Relaxed point defects in HgAg15Te4AsO16S3 (R3)

Each is one defect in a periodic cell, named by the atoms that it adds and removes. Nearby atoms may have rearranged, and its site needn't be the most stable one. Unless it was free, the lattice is the bulk crystal's, which may come from another functional.

One Ag vacancy (Ag29As2Hg2O32S6Te8), relaxed in r2SCAN:
79
Lattice="0 7.1804 10.0339 6.2185 -3.5902 10.0339 6.2185 3.5902 -10.0339" pbc="T T T"
O 6.29 3.535 -6.094
As 6.26 3.593 -4.425
O 4.96 2.698 -3.769
O 6.117 5.165 -3.776
O 7.676 2.922 -3.734
Ag 4.315 3.815 -1.858
Ag 6.967 1.831 -1.829
Ag 7.382 5.136 -1.84
O 9.726 1.944 -1.393
O 5.918 7.474 -1.396
O 2.952 1.368 -1.324
Hg 6.19 10.651 0.063
Te 6.218 3.596 0.158
Ag 3.573 2.894 0.83
Ag 6.905 6.235 0.836
Ag 8.094 1.586 0.885
O 4.634 0.872 1.662
O 9.372 3.514 1.655
O 4.66 6.401 1.688
Ag 1.661 0.37 2.154
Ag 11.286 1.138 2.253
S 4.722 0.967 3.144
S 9.258 3.599 3.136
S 4.724 6.177 3.155
O 5.97 5.353 3.409
O 4.745 2.435 3.493
O 7.976 2.888 3.517
O 9.238 4.978 3.609
O 3.53 5.481 3.647
O 5.902 0.292 3.677
O 3.466 0.395 3.724
O 10.384 2.821 3.739
Ag 8.542 0.55 3.886
Ag 2.422 3.089 3.926
O 4.923 7.472 3.855
Ag 7.383 7.53 4.028
Ag 3.381 8.935 4.908
Ag 12.313 3.499 5.032
Hg 6.223 3.636 4.954
Ag 3.127 -1.593 5.063
Ag 9.683 6.421 5.641
Ag 7.015 -1.029 5.831
Ag 1.92 5.292 5.791
Te 8.419 1.248 6.632
Te 3.098 2.874 6.643
O 4.731 -0.848 6.671
O 10.827 4.516 6.669
Te 7.111 6.661 6.674
O 3.09 7.194 6.678
Ag 5.731 1.919 7.109
Ag 4.996 4.853 7.147
Ag 7.906 3.999 7.159
S 4.714 -0.975 8.16
S 10.946 4.574 8.15
S 2.972 7.195 8.161
O 10.987 6.034 8.539
O 1.708 6.45 8.507
O 5.946 -1.732 8.56
O 4.823 0.408 8.73
O 9.7 3.992 8.74
O 4.116 6.409 8.729
O 6.204 3.592 8.925
Ag 7.673 -0.039 8.96
Ag 2.383 4.137 8.998
Ag 8.66 6.71 8.958
Ag 9.346 1.964 10.041
Ag 6.077 7.038 10.01
Ag 3.25 1.706 10.073
As 6.219 3.574 10.604
O 7.638 2.88 11.244
O 4.921 2.697 11.279
O 6.109 5.142 11.271
Te 9.423 6.426 11.641
Te 7.115 -0.572 11.671
Te 2.09 4.883 11.676
Ag 4.251 3.973 13.094
Ag 6.946 1.79 13.159
Ag 7.445 5.115 13.15
Te 6.148 3.596 15.095
